Relaxed structures: P-3m1 Ni2In3(0001) on F-43m ZnS(110)

5 cells of Ni2In3(0001) on 4 of ZnS(110), with [1-100] along [1-10]; the film is strained by +0.2% and −1.8% in the plane and +0.8% along its normal. The learned potential PET-MAD placed the film on the substrate, for up to three pairs of terminations. DFT then relaxed up to 6 Å on each side of the interface, with the rest of the substrate held and the rest of the film rigid, and the same atoms of each slab alone.

The interface (45 In, 30 Ni, 40 S and 40 Zn atoms), relaxed in r2SCAN+rVV10:
155
Lattice="-7.595 0 0 -3.7975 -10.7409 0 0 0 48" pbc="T T F"
S -7.597 -6.62 7.245
S -3.799 -6.62 7.245
S -7.597 -1.25 7.245
S -3.799 -1.25 7.245
Zn -9.497 -7.673 7.81
Zn -5.699 -7.673 7.81
Zn -5.699 -2.303 7.81
Zn -1.902 -2.303 7.81
Zn -7.593 -5.375 9.185
Zn -3.796 -5.375 9.185
Zn -7.593 -0.004 9.185
Zn -3.796 -0.004 9.185
S -9.493 -9.398 9.287
S -5.695 -9.398 9.287
S -5.695 -4.027 9.287
S -1.898 -4.027 9.287
S -7.594 -6.694 11.144
S -3.796 -6.694 11.144
S -7.594 -1.323 11.144
S -3.796 -1.323 11.144
Zn -9.493 -8.045 11.193
Zn -5.695 -8.045 11.193
Zn -5.695 -2.675 11.193
Zn -1.898 -2.675 11.193
S -9.494 -9.398 13.063
S -5.696 -9.398 13.063
Zn -7.595 -5.37 13.063
Zn -3.798 -5.37 13.063
S -5.696 -4.028 13.063
S -1.899 -4.028 13.063
Zn -3.798 0 13.063
Zn 0 0 13.063
Zn -9.494 -8.056 14.962
Zn -5.696 -8.056 14.962
S -7.595 -6.713 14.962
S -3.798 -6.713 14.962
Zn -5.696 -2.685 14.962
Zn -1.899 -2.685 14.962
S -7.595 -1.343 14.962
S -3.798 -1.343 14.962
S -9.494 -9.398 16.861
S -5.696 -9.398 16.861
Zn -7.595 -5.37 16.861
Zn -3.798 -5.37 16.861
S -5.696 -4.028 16.861
S -1.899 -4.028 16.861
Zn -3.798 0 16.861
Zn 0 0 16.861
Zn -9.494 -8.056 18.76
Zn -5.696 -8.056 18.76
S -7.595 -6.713 18.76
S -3.798 -6.713 18.76
Zn -5.696 -2.685 18.76
Zn -1.899 -2.685 18.76
S -7.595 -1.343 18.76
S -3.798 -1.343 18.76
S -9.501 -9.408 20.642
S -5.697 -9.422 20.638
Zn -7.604 -5.353 20.618
S -5.683 -4.071 20.61
S -1.916 -4.031 20.645
Zn -3.792 -5.422 20.723
Zn -7.594 -0.014 20.664
Zn -3.81 -0.012 20.706
Zn -9.52 -8.053 22.514
Zn -5.66 -8.077 22.539
S -7.575 -6.767 22.468
Zn -5.696 -2.72 22.462
Zn -1.938 -2.581 22.471
S -7.564 -1.365 22.551
S -3.806 -6.718 22.679
S -3.871 -1.338 22.653
Zn -7.535 -5.187 24.071
S -5.724 -9.709 24.194
S -1.932 -4.114 24.226
S -9.397 -9.266 24.445
S -5.606 -4.044 24.396
Zn -11.247 -10.705 24.485
Zn -3.761 -5.563 24.84
Zn -3.94 -0.447 24.898
In -9.951 -7.68 26.418
In -6.319 -1.365 26.435
In -2.209 -3.169 26.506
In -6.1 -9.532 26.605
In -6.244 -5.59 26.568
Ni -3.649 -1.14 27.339
Ni -3.629 -5.571 27.417
Ni -3.631 -9.755 27.743
Ni -7.45 -7.591 27.71
Ni -7.421 -3.343 27.805
In -4.858 -3.346 28.206
In -8.701 -9.818 28.274
In -8.732 -5.465 28.33
In -1.112 -1.143 28.383
In -4.871 -7.603 28.472
Ni -9.924 -7.65 29.106
Ni -2.377 -3.32 29.111
Ni -6.16 -1.2 29.12
Ni -6.183 -9.768 29.164
Ni -6.15 -5.438 29.178
In -3.624 -5.457 30.193
In -3.663 -1.204 30.169
In -3.591 -9.787 30.282
In -7.446 -7.623 30.261
In -7.398 -3.325 30.301
In -6.131 -9.762 31.801
In -9.928 -7.614 31.801
In -6.131 -5.466 31.801
In -2.333 -3.317 31.801
In -6.131 -1.169 31.801
Ni -3.6 -9.763 32.923
Ni -7.397 -7.615 32.923
Ni -3.6 -5.466 32.923
Ni -7.397 -3.318 32.923
Ni -3.6 -1.17 32.923
In -8.673 -9.763 33.675
In -4.876 -7.615 33.675
In -8.673 -5.467 33.675
In -4.876 -3.319 33.675
In -1.078 -1.17 33.675
Ni -6.15 -9.762 34.429
Ni -9.948 -7.614 34.429
Ni -6.151 -5.465 34.429
Ni -2.353 -3.317 34.429
Ni -6.151 -1.169 34.429
In -3.622 -9.763 35.55
In -7.42 -7.614 35.55
In -3.622 -5.466 35.55
In -7.42 -3.318 35.55
In -3.622 -1.17 35.55
In -6.125 -9.763 37.107
In -9.923 -7.615 37.107
In -6.125 -5.466 37.107
In -2.328 -3.318 37.107
In -6.125 -1.17 37.107
Ni -3.595 -9.764 38.15
Ni -7.392 -7.616 38.15
Ni -3.595 -5.468 38.15
Ni -7.392 -3.32 38.15
Ni -3.595 -1.171 38.15
In -8.67 -9.765 39.012
In -4.872 -7.616 39.012
In -8.67 -5.468 39.012
In -4.872 -3.32 39.012
In -1.075 -1.172 39.012
Ni -6.148 -9.762 39.741
Ni -9.946 -7.614 39.741
Ni -6.148 -5.466 39.741
Ni -2.351 -3.318 39.741
Ni -6.148 -1.169 39.741
In -3.605 -9.764 40.828
In -7.403 -7.615 40.828
In -3.605 -5.467 40.828
In -7.403 -3.319 40.828
In -3.605 -1.171 40.828

The strained slab of P-3m1 Ni2In3(0001) alone (45 In and 30 Ni atoms), relaxed in r2SCAN+rVV10:
75
Lattice="-7.595 0 0 -3.7975 -10.7409 0 0 0 28" pbc="T T F"
In -6.157 -9.809 6.824
In -9.954 -7.66 6.824
In -6.157 -5.512 6.824
In -2.359 -3.364 6.824
In -6.157 -1.216 6.824
Ni -3.612 -9.811 7.898
Ni -7.409 -7.663 7.898
Ni -3.612 -5.515 7.898
Ni -7.409 -3.367 7.898
Ni -3.612 -1.218 7.898
In -8.69 -9.809 8.637
In -4.892 -7.66 8.637
In -8.69 -5.512 8.637
In -4.892 -3.364 8.637
In -1.095 -1.216 8.637
Ni -6.167 -9.806 9.499
Ni -9.964 -7.658 9.499
Ni -6.167 -5.51 9.499
Ni -2.369 -3.362 9.499
Ni -6.167 -1.214 9.499
In -3.637 -9.811 10.541
In -7.434 -7.663 10.541
In -3.637 -5.515 10.541
In -7.434 -3.367 10.541
In -3.637 -1.218 10.541
In -6.146 -9.801 12.125
In -9.943 -7.653 12.125
In -6.146 -5.505 12.125
In -2.348 -3.356 12.125
In -6.146 -1.208 12.125
Ni -3.615 -9.802 13.247
Ni -7.412 -7.653 13.247
Ni -3.615 -5.505 13.247
Ni -7.412 -3.357 13.247
Ni -3.615 -1.209 13.247
In -8.688 -9.802 13.999
In -4.891 -7.654 13.999
In -8.688 -5.506 13.999
In -4.891 -3.357 13.999
In -1.093 -1.209 13.999
Ni -6.165 -9.801 14.753
Ni -9.963 -7.653 14.753
Ni -6.166 -5.504 14.753
Ni -2.368 -3.356 14.753
Ni -6.165 -1.208 14.753
In -3.637 -9.801 15.874
In -7.435 -7.653 15.874
In -3.637 -5.505 15.874
In -7.435 -3.357 15.874
In -3.637 -1.209 15.874
In -6.14 -9.802 17.431
In -9.938 -7.653 17.431
In -6.14 -5.505 17.431
In -2.343 -3.357 17.431
In -6.14 -1.209 17.431
Ni -3.61 -9.803 18.474
Ni -7.407 -7.655 18.474
Ni -3.61 -5.506 18.474
Ni -7.407 -3.358 18.474
Ni -3.61 -1.21 18.474
In -8.685 -9.803 19.336
In -4.887 -7.655 19.336
In -8.685 -5.507 19.336
In -4.887 -3.359 19.336
In -1.09 -1.211 19.336
Ni -6.163 -9.801 20.065
Ni -9.961 -7.653 20.065
Ni -6.163 -5.505 20.065
Ni -2.366 -3.356 20.065
Ni -6.163 -1.208 20.065
In -3.62 -9.803 21.152
In -7.418 -7.654 21.152
In -3.62 -5.506 21.152
In -7.418 -3.358 21.152
In -3.62 -1.21 21.152
